Relaxed structures from a DFT study of an adlayer of NO on Ni-terminated δ-Ni2Si(100) (axes b < a < c)

They can include metastable forms and reference structures, such as a clean host or a free molecule. Learned potentials proposed many of the starting structures, and made any amorphous part.

A slab (N10Ni48O10Si24), relaxed in rev-vdW-DF2 with the first 32 atoms held:
92
Lattice="10.2355 0 0 -0.551 10.2207 0 0 0 22.5" pbc="T T F"
Ni 0.311 1.679 6
Ni 7.85 4.234 6
Ni 5.154 6.789 6
Ni 2.457 9.344 6
Ni 4.737 0.949 6.646
Ni 2.041 3.504 6.646
Ni 9.58 6.059 6.646
Ni 6.883 8.614 6.646
Si 9.008 0.055 6.872
Si 6.311 2.61 6.872
Si 3.615 5.165 6.872
Si 0.918 7.72 6.872
Si 2.542 1.332 7.232
Si -0.155 3.887 7.232
Si 7.384 6.443 7.232
Si 4.687 8.998 7.232
Ni 8.507 2.226 7.459
Ni 5.81 4.782 7.459
Ni 3.114 7.337 7.459
Ni 0.417 9.892 7.459
Ni 6.777 0.401 8.104
Ni 4.081 2.956 8.104
Ni 1.384 5.511 8.104
Ni 8.923 8.067 8.104
Ni 0.762 2.154 8.508
Ni 8.3 4.709 8.508
Ni 5.604 7.264 8.508
Ni 2.907 9.819 8.508
Ni 9.268 0.329 9.154
Ni 6.571 2.884 9.154
Ni 3.874 5.439 9.154
Ni 1.178 7.994 9.154
Si 4.976 1.21 9.217
Si 2.286 3.765 9.294
Si 9.821 6.324 9.283
Si 7.152 8.869 9.358
Si 8.77 2.479 9.733
Si 6.077 5.064 9.743
Si 3.357 7.632 9.721
Si 0.673 10.181 9.702
Ni 2.779 1.598 9.93
Ni 0.078 4.141 9.899
Ni 4.964 9.267 9.877
Ni 7.643 6.71 9.96
Ni 1.777 5.986 10.54
Ni 4.482 3.453 10.584
Ni 9.444 8.521 10.614
Ni 7.245 0.811 10.659
Ni 0.368 1.725 11.089
Ni 7.933 4.231 11.095
Ni 5.128 6.859 11.063
Ni 2.352 9.376 11.117
Ni 4.723 0.939 11.432
Ni 9.597 6.101 11.544
Ni 2.128 3.566 11.574
Si 9.111 0.062 11.731
Si 6.387 2.662 11.652
Ni 6.945 8.6 11.671
Si 3.568 5.309 11.82
Si 0.962 7.712 11.966
Si 4.57 8.989 12.074
Si -0.018 4.002 12.184
Si 2.659 1.479 12.259
Si 7.328 6.323 12.261
Ni 5.705 4.771 12.394
Ni 8.49 2.083 12.723
Ni 3.101 7.438 12.778
Ni 0.371 9.876 12.827
Ni 1.467 5.609 12.997
Ni 9.003 8.038 13.065
Ni 4.574 2.745 13.194
Ni 6.344 0.898 13.288
N 5.749 9.175 13.45
N 9.578 3.218 13.681
N 1.932 0.843 13.795
N 8.028 6.766 13.915
N 4.995 4.354 14.029
N 7.85 1.269 14.239
N -0.449 9.057 14.296
N 5.018 1.489 14.438
N 3.317 7.677 14.469
O 5.771 8.605 14.558
N 1.267 5.587 14.666
O 9.835 3.314 14.869
O 1.983 1.069 14.992
O 4.894 4.832 15.11
O 7.939 6.392 15.064
O 8.18 1.265 15.372
O 2.924 7.933 15.53
O -0.36 9.2 15.464
O 4.819 1.207 15.572
O 1.183 5.888 15.78

A slab (N10Ni48O10Si24), relaxed in rev-vdW-DF2 with the first 32 atoms held:
92
Lattice="10.2355 0 0 -0.551 10.2207 0 0 0 22.5" pbc="T T F"
Ni 0.311 1.679 6
Ni 7.85 4.234 6
Ni 5.154 6.789 6
Ni 2.457 9.344 6
Ni 4.737 0.949 6.646
Ni 2.041 3.504 6.646
Ni 9.58 6.059 6.646
Ni 6.883 8.614 6.646
Si 9.008 0.055 6.872
Si 6.311 2.61 6.872
Si 3.615 5.165 6.872
Si 0.918 7.72 6.872
Si 2.542 1.332 7.232
Si -0.155 3.887 7.232
Si 7.384 6.443 7.232
Si 4.687 8.998 7.232
Ni 8.507 2.226 7.459
Ni 5.81 4.782 7.459
Ni 3.114 7.337 7.459
Ni 0.417 9.892 7.459
Ni 6.777 0.401 8.104
Ni 4.081 2.956 8.104
Ni 1.384 5.511 8.104
Ni 8.923 8.067 8.104
Ni 0.762 2.154 8.508
Ni 8.3 4.709 8.508
Ni 5.604 7.264 8.508
Ni 2.907 9.819 8.508
Ni 9.268 0.329 9.154
Ni 6.571 2.884 9.154
Ni 3.874 5.439 9.154
Ni 1.178 7.994 9.154
Si 4.996 1.226 9.315
Si 2.304 3.778 9.311
Si 9.84 6.326 9.29
Si 7.139 8.882 9.289
Si 8.768 2.502 9.71
Si 6.066 5.051 9.721
Si 3.367 7.619 9.717
Si 0.676 10.176 9.702
Ni 2.795 1.594 9.917
Ni 0.095 4.148 9.91
Ni 7.635 6.705 9.914
Ni 4.944 9.263 9.92
Ni 7.202 0.928 10.602
Ni 4.522 3.458 10.619
Ni 1.871 5.971 10.607
Ni 9.407 8.531 10.586
Ni 0.276 1.638 11.098
Ni 7.783 4.122 11.147
Ni 5.025 6.696 11.149
Ni 2.342 9.316 11.124
Ni 2.008 3.478 11.548
Ni 9.524 6.024 11.52
Ni 6.855 8.549 11.52
Ni 4.725 0.885 11.555
Si 8.97 0.027 11.756
Si 0.872 7.658 11.916
Si 6.229 2.578 11.983
Si 3.528 5.104 12.084
Si 7.24 6.273 12.149
Si 2.55 1.333 12.2
Si -0.166 3.88 12.19
Si 4.545 8.845 12.15
Ni 8.424 2.103 12.825
Ni 5.696 4.736 12.782
Ni 2.975 7.315 12.757
Ni 0.276 9.817 12.809
Ni 6.79 0.337 13.004
Ni 4.038 2.931 13.021
Ni 1.306 5.522 13.001
Ni 8.908 8.029 12.992
N 1.952 0.655 13.77
N 9.553 3.172 13.775
N 7.92 6.755 13.79
N 5.318 9.213 13.774
N 7.669 1.221 14.278
N 9.646 9.037 14.26
N 2.975 7.634 14.449
N 5.636 5.104 14.467
N 3.738 2.933 14.683
N 0.989 5.547 14.659
O 7.791 6.371 14.941
O 5.261 8.739 14.898
O 2.168 0.8 14.961
O 9.84 3.266 14.954
O 7.794 1.299 15.449
O 5.072 5.428 15.429
O 2.459 7.96 15.438
O 9.672 9.201 15.429
O 3.519 3.37 15.734
O 0.767 5.984 15.709

A slab (N12Ni48O12Si24), relaxed in rev-vdW-DF2 with the first 32 atoms held:
96
Lattice="10.2355 0 0 -0.551 10.2207 0 0 0 22.5" pbc="T T F"
Ni 0.311 1.679 6
Ni 7.85 4.234 6
Ni 5.154 6.789 6
Ni 2.457 9.344 6
Ni 4.737 0.949 6.646
Ni 2.041 3.504 6.646
Ni 9.58 6.059 6.646
Ni 6.883 8.614 6.646
Si 9.008 0.055 6.872
Si 6.311 2.61 6.872
Si 3.615 5.165 6.872
Si 0.918 7.72 6.872
Si 2.542 1.332 7.232
Si -0.155 3.887 7.232
Si 7.384 6.443 7.232
Si 4.687 8.998 7.232
Ni 8.507 2.226 7.459
Ni 5.81 4.782 7.459
Ni 3.114 7.337 7.459
Ni 0.417 9.892 7.459
Ni 6.777 0.401 8.104
Ni 4.081 2.956 8.104
Ni 1.384 5.511 8.104
Ni 8.923 8.067 8.104
Ni 0.762 2.154 8.508
Ni 8.3 4.709 8.508
Ni 5.604 7.264 8.508
Ni 2.907 9.819 8.508
Ni 9.268 0.329 9.154
Ni 6.571 2.884 9.154
Ni 3.874 5.439 9.154
Ni 1.178 7.994 9.154
Si 2.28 3.757 9.248
Si 7.128 8.873 9.315
Si 4.983 1.204 9.355
Si 9.821 6.318 9.355
Si 8.77 2.513 9.705
Si 6.094 5.051 9.749
Si 3.367 7.635 9.749
Si 0.688 10.17 9.705
Ni 2.801 1.599 9.946
Ni 0.097 4.16 9.946
Ni 7.649 6.71 9.945
Ni 4.941 9.277 9.945
Ni 7.263 0.836 10.617
Ni 4.528 3.373 10.593
Ni 1.777 5.981 10.593
Ni 9.331 8.575 10.617
Ni 0.328 1.696 11.003
Ni 5.233 6.873 11.044
Ni 8.062 4.299 11.14
Ni 2.511 9.56 11.14
Ni 2.056 3.519 11.498
Si 6.467 2.702 11.578
Si 3.701 5.256 11.58
Si 1.002 7.881 11.578
Ni 6.922 8.656 11.585
Ni 4.918 0.978 11.705
Ni 9.599 6.241 11.705
Si 9.1 0.152 11.831
Si 7.335 6.419 12.24
Si 4.667 8.948 12.241
Si 2.549 1.448 12.267
Si -0.039 3.9 12.268
Ni 5.846 4.737 12.363
Ni 3.067 7.37 12.363
Ni 8.448 2.221 12.7
Ni 0.415 9.832 12.7
Ni 3.86 3.611 13.288
Ni 2.049 5.326 13.287
N 4.115 1.671 13.443
N 0.099 5.475 13.443
Ni 7.365 0.137 13.505
Ni 8.628 8.638 13.504
N 1.628 1.039 13.837
N 9.838 2.958 13.837
N 7.596 7.16 13.941
N 5.393 9.248 13.941
N 5.411 4.329 14.072
N 2.683 6.913 14.072
N 7.377 1.834 14.18
N 0.087 8.743 14.18
N 2.63 4.127 14.544
O 4.271 1.172 14.561
O 9.827 5.604 14.561
O 1.964 0.955 14.996
O 9.736 3.289 14.996
O 7.007 6.918 14.974
O 5.183 8.647 14.974
N 7.906 9.692 15.006
O 5.712 4.428 15.208
O 2.765 7.219 15.208
O 7.312 2.274 15.276
O 0.529 8.703 15.277
O 2.506 3.996 15.711
O 7.446 9.207 15.974

A slab (N12Ni48O12Si24), relaxed in rev-vdW-DF2 with the first 32 atoms held:
96
Lattice="10.2355 0 0 -0.551 10.2207 0 0 0 22.5" pbc="T T F"
Ni 0.311 1.679 6
Ni 7.85 4.234 6
Ni 5.154 6.789 6
Ni 2.457 9.344 6
Ni 4.737 0.949 6.646
Ni 2.041 3.504 6.646
Ni 9.58 6.059 6.646
Ni 6.883 8.614 6.646
Si 9.008 0.055 6.872
Si 6.311 2.61 6.872
Si 3.615 5.165 6.872
Si 0.918 7.72 6.872
Si 2.542 1.332 7.232
Si -0.155 3.887 7.232
Si 7.384 6.443 7.232
Si 4.687 8.998 7.232
Ni 8.507 2.226 7.459
Ni 5.81 4.782 7.459
Ni 3.114 7.337 7.459
Ni 0.417 9.892 7.459
Ni 6.777 0.401 8.104
Ni 4.081 2.956 8.104
Ni 1.384 5.511 8.104
Ni 8.923 8.067 8.104
Ni 0.762 2.154 8.508
Ni 8.3 4.709 8.508
Ni 5.604 7.264 8.508
Ni 2.907 9.819 8.508
Ni 9.268 0.329 9.154
Ni 6.571 2.884 9.154
Ni 3.874 5.439 9.154
Ni 1.178 7.994 9.154
Si 2.283 3.765 9.237
Si 7.13 8.869 9.192
Si 4.981 1.206 9.432
Si 9.832 6.313 9.44
Si 8.763 2.514 9.734
Si 6.101 5.067 9.741
Si 0.724 10.163 9.7
Si 3.347 7.638 9.756
Ni 2.81 1.617 9.908
Ni 0.114 4.149 9.948
Ni 7.661 6.726 9.915
Ni 4.945 9.243 9.874
Ni 7.115 0.874 10.649
Ni 4.538 3.41 10.604
Ni 9.39 8.566 10.63
Ni 1.747 6.018 10.67
Ni 0.384 1.679 10.994
Ni 5.198 6.886 11.009
Ni 8.103 4.411 11.129
Ni 2.7 9.621 11.171
Ni 6.952 8.664 11.426
Ni 2.092 3.537 11.499
Si 6.518 2.823 11.553
Si 3.687 5.3 11.606
Si 1.117 7.984 11.601
Si 9.085 0.181 11.703
Ni 9.625 6.363 11.867
Ni 4.808 1.312 12.18
Si 2.449 1.421 12.196
Si 7.311 6.492 12.213
Si 4.922 9.375 12.155
Si 0 3.955 12.262
Ni 5.83 4.82 12.37
Ni 8.519 2.299 12.599
Ni 3.133 7.416 12.613
Ni 0.334 9.826 12.779
Ni 7.292 0.305 13.211
Ni 3.936 3.533 13.337
Ni 2.044 5.273 13.282
Ni 8.429 8.619 13.399
N 0.069 5.431 13.528
N 4.539 8.233 13.498
N 1.834 0.867 13.791
N 9.94 2.91 13.763
N 4.524 1.855 13.924
N 7.747 6.939 13.924
N 7.44 1.917 14.074
N 5.475 4.501 14.086
N 2.374 6.846 14.173
N -0.25 8.907 14.283
N 2.68 4.106 14.543
O 5.02 8.006 14.6
N 7.194 9.469 14.602
O -0.272 5.436 14.711
O 1.937 1.001 14.995
O 4.552 1.41 15.024
O 9.897 3.13 14.95
O 7.813 6.443 15.023
O 7.469 2.276 15.206
O 5.761 4.603 15.224
O 2.481 7.134 15.313
O 0.107 8.862 15.407
O 2.547 3.989 15.71
O 7.331 9.523 15.772

A slab (N12Ni48O12Si24), relaxed in rev-vdW-DF2 with the first 32 atoms held:
96
Lattice="10.2355 0 0 -0.551 10.2207 0 0 0 22.5" pbc="T T F"
Ni 0.311 1.679 6
Ni 7.85 4.234 6
Ni 5.154 6.789 6
Ni 2.457 9.344 6
Ni 4.737 0.949 6.646
Ni 2.041 3.504 6.646
Ni 9.58 6.059 6.646
Ni 6.883 8.614 6.646
Si 9.008 0.055 6.872
Si 6.311 2.61 6.872
Si 3.615 5.165 6.872
Si 0.918 7.72 6.872
Si 2.542 1.332 7.232
Si -0.155 3.887 7.232
Si 7.384 6.443 7.232
Si 4.687 8.998 7.232
Ni 8.507 2.226 7.459
Ni 5.81 4.782 7.459
Ni 3.114 7.337 7.459
Ni 0.417 9.892 7.459
Ni 6.777 0.401 8.104
Ni 4.081 2.956 8.104
Ni 1.384 5.511 8.104
Ni 8.923 8.067 8.104
Ni 0.762 2.154 8.508
Ni 8.3 4.709 8.508
Ni 5.604 7.264 8.508
Ni 2.907 9.819 8.508
Ni 9.268 0.329 9.154
Ni 6.571 2.884 9.154
Ni 3.874 5.439 9.154
Ni 1.178 7.994 9.154
Si 2.295 3.761 9.251
Si 9.842 6.335 9.289
Si 7.132 8.883 9.291
Si 4.99 1.214 9.391
Si 8.748 2.507 9.697
Si 6.078 5.065 9.7
Si 3.377 7.614 9.708
Si 0.679 10.154 9.75
Ni 2.803 1.583 9.947
Ni 0.101 4.163 9.869
Ni 7.652 6.719 9.906
Ni 4.932 9.265 9.944
Ni 7.177 0.851 10.633
Ni 4.493 3.472 10.625
Ni 1.852 6.028 10.611
Ni 9.458 8.483 10.648
Ni 0.28 1.772 11.002
Ni 7.891 4.253 11.073
Ni 5.121 6.739 11.105
Ni 2.435 9.259 11.117
Ni 2.042 3.563 11.493
Ni 9.608 6.093 11.536
Ni 6.897 8.565 11.528
Si 6.314 2.68 11.641
Si 9.049 0.114 11.697
Ni 4.712 0.878 11.772
Si 3.599 5.177 11.955
Si 7.33 6.34 12.146
Si 0.959 7.655 12.129
Si 2.412 1.477 12.207
Si -0.115 3.941 12.152
Si 4.638 8.872 12.182
Ni 0.369 9.918 12.438
Ni 8.318 2.174 12.674
Ni 5.785 4.722 12.679
Ni 3.159 7.254 12.781
Ni 1.4 5.484 13.007
Ni 3.92 3.049 13.174
Ni 8.754 8.499 13.254
Ni 6.97 10.211 13.499
N 4.513 1.343 13.615
N 1.623 0.83 13.691
N 9.486 3.192 13.669
N 8.165 6.796 13.711
N 0.331 8.388 13.755
N 5.613 8.998 13.785
N 7.323 1.666 14.166
N 5.864 4.848 14.378
N 3.272 7.28 14.485
O 4.445 0.779 14.672
N 1.125 5.404 14.666
O 5.538 8.222 14.729
N 3.382 3.48 14.821
O 8.205 6.266 14.815
N 8.123 9.401 14.789
O 1.603 0.812 14.904
O 9.666 3.33 14.865
O 0.745 8.439 14.91
O 7.23 2.152 15.245
O 5.663 5.103 15.488
O 3.234 7.078 15.621
O 3.37 2.856 15.807
O 1.061 5.661 15.788
O 7.823 8.904 15.813

A slab (N14Ni48O14Si24), relaxed in rev-vdW-DF2 with the first 32 atoms held:
100
Lattice="10.2355 0 0 -0.551 10.2207 0 0 0 22.5" pbc="T T F"
Ni 0.311 1.679 6
Ni 7.85 4.234 6
Ni 5.154 6.789 6
Ni 2.457 9.344 6
Ni 4.737 0.949 6.646
Ni 2.041 3.504 6.646
Ni 9.58 6.059 6.646
Ni 6.883 8.614 6.646
Si 9.008 0.055 6.872
Si 6.311 2.61 6.872
Si 3.615 5.165 6.872
Si 0.918 7.72 6.872
Si 2.542 1.332 7.232
Si -0.155 3.887 7.232
Si 7.384 6.443 7.232
Si 4.687 8.998 7.232
Ni 8.507 2.226 7.459
Ni 5.81 4.782 7.459
Ni 3.114 7.337 7.459
Ni 0.417 9.892 7.459
Ni 6.777 0.401 8.104
Ni 4.081 2.956 8.104
Ni 1.384 5.511 8.104
Ni 8.923 8.067 8.104
Ni 0.762 2.154 8.508
Ni 8.3 4.709 8.508
Ni 5.604 7.264 8.508
Ni 2.907 9.819 8.508
Ni 9.268 0.329 9.154
Ni 6.571 2.884 9.154
Ni 3.874 5.439 9.154
Ni 1.178 7.994 9.154
Si 5 1.241 9.296
Si 7.132 8.882 9.269
Si 2.293 3.797 9.379
Si 9.844 6.318 9.38
Si 8.762 2.479 9.719
Si 6.057 5.059 9.698
Si 3.376 7.617 9.704
Si 0.717 10.169 9.665
Ni 2.82 1.64 9.927
Ni 7.639 6.716 9.91
Ni 4.931 9.286 9.886
Ni 0.077 4.148 10.006
Ni 7.192 0.872 10.607
Ni 1.858 6.006 10.63
Ni 9.421 8.515 10.584
Ni 4.534 3.55 10.715
Ni 0.409 1.605 11.043
Ni 7.797 4.18 11.029
Ni 5.05 6.697 11.128
Ni 2.446 9.337 11.073
Ni 4.776 1.008 11.535
Ni 6.835 8.607 11.505
Si 9.075 0.049 11.718
Ni 1.955 3.563 11.653
Ni 9.461 6.038 11.701
Si 0.889 7.731 11.882
Si 6.552 2.495 12.11
Si 3.554 5.192 12.085
Si 7.201 6.365 12.118
Si 4.617 8.976 12.119
Si 2.569 1.276 12.161
Si 9.785 3.519 12.165
Ni 3.036 7.445 12.698
Ni 0.49 9.928 12.743
Ni 5.963 4.648 12.801
Ni 8.918 8.179 13.031
Ni 1.277 5.647 13.06
Ni 4.409 2.829 13.194
Ni 7.479 0.103 13.396
Ni 9.433 1.645 13.389
N 2.514 2.567 13.423
N 9.774 4.894 13.364
N 7.296 7.425 13.575
N 5.081 9.915 13.604
N 7.539 2.015 13.717
N 4.229 4.685 13.733
N 6.763 4.694 14.439
O 9.15 4.998 14.445
N 3.247 7.574 14.385
N 0.978 9.965 14.376
O 1.969 2.794 14.532
O 6.709 7.523 14.658
N 9.599 7.942 14.699
O 4.464 10.107 14.664
O 7.201 2.45 14.841
N 1.687 5.504 14.753
N 4.76 2.211 14.861
O 3.98 5.064 14.889
N 9.977 2.02 14.991
N 7.257 9.884 15.15
O 1.464 10.181 15.405
O 6.475 5.114 15.47
O 3.231 7.893 15.496
O 9.056 8.01 15.731
O 1.257 5.653 15.816
O 4.294 2.53 15.867
O 9.726 2.616 15.95
O 7.226 0.096 16.052

A slab (N14Ni48O14Si24), relaxed in rev-vdW-DF2 with the first 32 atoms held:
100
Lattice="10.2355 0 0 -0.551 10.2207 0 0 0 22.5" pbc="T T F"
Ni 0.311 1.679 6
Ni 7.85 4.234 6
Ni 5.154 6.789 6
Ni 2.457 9.344 6
Ni 4.737 0.949 6.646
Ni 2.041 3.504 6.646
Ni 9.58 6.059 6.646
Ni 6.883 8.614 6.646
Si 9.008 0.055 6.872
Si 6.311 2.61 6.872
Si 3.615 5.165 6.872
Si 0.918 7.72 6.872
Si 2.542 1.332 7.232
Si -0.155 3.887 7.232
Si 7.384 6.443 7.232
Si 4.687 8.998 7.232
Ni 8.507 2.226 7.459
Ni 5.81 4.782 7.459
Ni 3.114 7.337 7.459
Ni 0.417 9.892 7.459
Ni 6.777 0.401 8.104
Ni 4.081 2.956 8.104
Ni 1.384 5.511 8.104
Ni 8.923 8.067 8.104
Ni 0.762 2.154 8.508
Ni 8.3 4.709 8.508
Ni 5.604 7.264 8.508
Ni 2.907 9.819 8.508
Ni 9.268 0.329 9.154
Ni 6.571 2.884 9.154
Ni 3.874 5.439 9.154
Ni 1.178 7.994 9.154
Si 5 1.224 9.329
Si 2.287 3.784 9.349
Si 7.135 8.889 9.335
Si 9.838 6.324 9.358
Si 8.775 2.478 9.716
Si 6.061 5.043 9.733
Si 3.367 7.623 9.689
Si 0.711 10.157 9.692
Ni 2.803 1.612 9.918
Ni 7.646 6.735 9.912
Ni 4.939 9.273 9.924
Ni 0.092 4.15 9.979
Ni 7.2 0.879 10.604
Ni 4.496 3.383 10.59
Ni 9.431 8.537 10.631
Ni 1.749 6.132 10.671
Ni 0.397 1.643 11.043
Ni 7.881 4.212 11.001
Ni 5.162 6.837 11.016
Ni 2.421 9.245 11.138
Ni 4.785 0.998 11.605
Ni 1.983 3.53 11.625
Ni 6.888 8.624 11.632
Si 3.588 5.208 11.67
Ni 9.537 6.072 11.66
Si 9.059 0.101 11.758
Si 6.583 2.559 12.018
Si 7.288 6.266 12.125
Si 0.877 7.778 12.099
Si 4.629 8.952 12.141
Si 2.58 1.28 12.158
Si 9.911 3.676 12.196
Ni 5.74 4.719 12.298
Ni 0.435 10.03 12.744
Ni 3.339 7.248 12.847
Ni 8.898 8.222 13.076
Ni 1.663 5.436 13.173
Ni 7.357 0.319 13.344
Ni 4.516 2.9 13.253
Ni 9.395 1.789 13.356
N 2.646 2.536 13.458
N -0.181 4.999 13.464
N 7.236 7.429 13.489
N 4.926 10.087 13.498
N 7.541 2.271 13.665
N 1.576 7.267 13.736
N 5.184 4.516 13.998
N 0.909 10.075 14.393
O 9.454 5.228 14.529
N 4.11 7.291 14.472
O 2.069 2.663 14.576
O 6.623 7.469 14.566
O 4.252 10.206 14.562
O 7.212 2.808 14.74
N 9.37 8.197 14.768
N 4.815 2.123 14.925
N 2.124 4.87 14.859
O 1.327 7.641 14.897
N 9.928 2.158 14.967
O 5.109 5.01 15.066
N 7.06 10.099 15.082
O 1.863 0.195 15.418
O 3.845 7.795 15.477
O 8.903 8.236 15.824
O 4.277 2.393 15.91
O 9.641 2.792 15.89
O 1.615 5.162 15.858
O 7.027 0.337 15.977

A slab (N14Ni48O14Si24), relaxed in rev-vdW-DF2 with the first 32 atoms held:
100
Lattice="10.2355 0 0 -0.551 10.2207 0 0 0 22.5" pbc="T T F"
Ni 0.311 1.679 6
Ni 7.85 4.234 6
Ni 5.154 6.789 6
Ni 2.457 9.344 6
Ni 4.737 0.949 6.646
Ni 2.041 3.504 6.646
Ni 9.58 6.059 6.646
Ni 6.883 8.614 6.646
Si 9.008 0.055 6.872
Si 6.311 2.61 6.872
Si 3.615 5.165 6.872
Si 0.918 7.72 6.872
Si 2.542 1.332 7.232
Si -0.155 3.887 7.232
Si 7.384 6.443 7.232
Si 4.687 8.998 7.232
Ni 8.507 2.226 7.459
Ni 5.81 4.782 7.459
Ni 3.114 7.337 7.459
Ni 0.417 9.892 7.459
Ni 6.777 0.401 8.104
Ni 4.081 2.956 8.104
Ni 1.384 5.511 8.104
Ni 8.923 8.067 8.104
Ni 0.762 2.154 8.508
Ni 8.3 4.709 8.508
Ni 5.604 7.264 8.508
Ni 2.907 9.819 8.508
Ni 9.268 0.329 9.154
Ni 6.571 2.884 9.154
Ni 3.874 5.439 9.154
Ni 1.178 7.994 9.154
Si 4.999 1.241 9.292
Si 7.132 8.882 9.267
Si 2.293 3.797 9.378
Si 9.844 6.318 9.381
Si 8.762 2.479 9.719
Si 6.058 5.058 9.699
Si 3.376 7.617 9.705
Si 0.717 10.168 9.665
Ni 2.82 1.64 9.925
Ni 7.639 6.715 9.91
Ni 4.931 9.286 9.886
Ni 0.077 4.148 10.007
Ni 7.192 0.872 10.606
Ni 1.858 6.006 10.631
Ni 9.421 8.516 10.586
Ni 4.534 3.55 10.714
Ni 0.41 1.605 11.042
Ni 7.798 4.179 11.029
Ni 5.053 6.699 11.126
Ni 2.448 9.339 11.072
Ni 4.777 1.011 11.531
Ni 6.834 8.609 11.503
Si 9.073 0.051 11.716
Ni 1.957 3.563 11.653
Ni 9.461 6.038 11.703
Si 0.891 7.731 11.88
Si 6.554 2.493 12.111
Si 3.556 5.193 12.083
Si 7.201 6.369 12.121
Si 4.621 8.985 12.122
Si 2.569 1.275 12.159
Si 9.786 3.518 12.166
Ni 3.041 7.446 12.693
Ni 0.49 9.927 12.737
Ni 5.967 4.646 12.799
Ni 8.914 8.178 13.031
Ni 1.279 5.648 13.06
Ni 4.411 2.829 13.194
Ni 7.489 0.093 13.406
Ni 9.436 1.643 13.39
N 2.517 2.565 13.424
N 9.777 4.893 13.365
N 7.296 7.422 13.583
N 5.091 9.911 13.615
N 7.539 2.006 13.716
N 4.232 4.686 13.731
N 6.768 4.69 14.436
O 9.154 4.995 14.446
N 3.259 7.576 14.379
N 0.975 9.963 14.372
O 1.971 2.79 14.532
O 6.714 7.516 14.668
N 9.606 7.937 14.696
O 4.475 10.111 14.673
O 7.2 2.443 14.84
N 1.69 5.512 14.754
N 4.762 2.214 14.861
O 3.986 5.066 14.887
N 9.979 2.024 14.99
N 7.27 9.878 15.159
O 1.472 10.179 15.396
O 6.478 5.106 15.469
O 3.258 7.899 15.489
O 9.068 7.991 15.732
O 1.26 5.653 15.817
O 4.299 2.538 15.868
O 9.731 2.623 15.948
O 7.243 0.096 16.063

A slab (N14Ni48O14Si24), relaxed in rev-vdW-DF2 with the first 32 atoms held:
100
Lattice="10.2355 0 0 -0.551 10.2207 0 0 0 22.5" pbc="T T F"
Ni 0.311 1.679 6
Ni 7.85 4.234 6
Ni 5.154 6.789 6
Ni 2.457 9.344 6
Ni 4.737 0.949 6.646
Ni 2.041 3.504 6.646
Ni 9.58 6.059 6.646
Ni 6.883 8.614 6.646
Si 9.008 0.055 6.872
Si 6.311 2.61 6.872
Si 3.615 5.165 6.872
Si 0.918 7.72 6.872
Si 2.542 1.332 7.232
Si -0.155 3.887 7.232
Si 7.384 6.443 7.232
Si 4.687 8.998 7.232
Ni 8.507 2.226 7.459
Ni 5.81 4.782 7.459
Ni 3.114 7.337 7.459
Ni 0.417 9.892 7.459
Ni 6.777 0.401 8.104
Ni 4.081 2.956 8.104
Ni 1.384 5.511 8.104
Ni 8.923 8.067 8.104
Ni 0.762 2.154 8.508
Ni 8.3 4.709 8.508
Ni 5.604 7.264 8.508
Ni 2.907 9.819 8.508
Ni 9.268 0.329 9.154
Ni 6.571 2.884 9.154
Ni 3.874 5.439 9.154
Ni 1.178 7.994 9.154
Si 7.128 8.874 9.232
Si 4.985 1.241 9.293
Si 2.296 3.779 9.384
Si 9.833 6.31 9.364
Si 8.768 2.473 9.734
Si 6.059 5.061 9.704
Si 3.379 7.621 9.711
Si 0.718 10.179 9.654
Ni 7.628 6.707 9.915
Ni 4.936 9.288 9.884
Ni 2.821 1.638 10.004
Ni 0.078 4.138 10.005
Ni 9.392 8.514 10.55
Ni 7.175 0.886 10.588
Ni 1.857 5.984 10.599
Ni 4.538 3.562 10.72
Ni 7.807 4.196 11.028
Ni 2.462 9.39 11.033
Ni 0.501 1.564 11.121
Ni 5.08 6.729 11.132
Ni 4.807 1.031 11.544
Ni 6.837 8.63 11.463
Si 9.07 0.085 11.656
Ni 1.953 3.604 11.671
Ni 9.456 6.052 11.69
Si 0.91 7.744 11.76
Si 6.568 2.517 12.105
Si 3.568 5.236 12.059
Si 4.637 9.023 12.141
Si 9.79 3.512 12.159
Si 7.213 6.444 12.187
Si 2.675 1.244 12.333
Ni 3.032 7.492 12.649
Ni 5.977 4.679 12.793
Ni 0.44 9.793 12.805
Ni 1.258 5.713 13.031
Ni 8.826 8.187 12.966
Ni 4.41 2.867 13.201
Ni 7.524 0.069 13.393
Ni 9.44 1.639 13.368
N 2.459 2.779 13.409
N 9.778 4.905 13.352
N 7.542 1.995 13.694
N 4.237 4.746 13.718
N 5.155 9.87 13.675
N 7.497 7.295 13.812
N 2.349 0.312 13.909
N -0.311 8.825 14.21
N 3.18 7.662 14.346
O 9.165 4.99 14.437
O 1.968 2.943 14.539
N 6.752 4.64 14.455
N 1.647 5.655 14.727
O 4.587 10.094 14.746
O 7.186 2.42 14.82
N 4.764 2.264 14.859
O 3.994 5.145 14.869
O 6.985 7.414 14.912
N 9.984 1.933 14.984
O 2.251 0.614 15.076
N 7.382 9.904 15.142
O 3.095 8.06 15.427
O -0.087 8.708 15.365
O 6.431 5.009 15.495
O 1.202 5.835 15.777
O 4.386 2.639 15.883
O 9.706 2.463 15.973
O 7.38 0.136 16.053
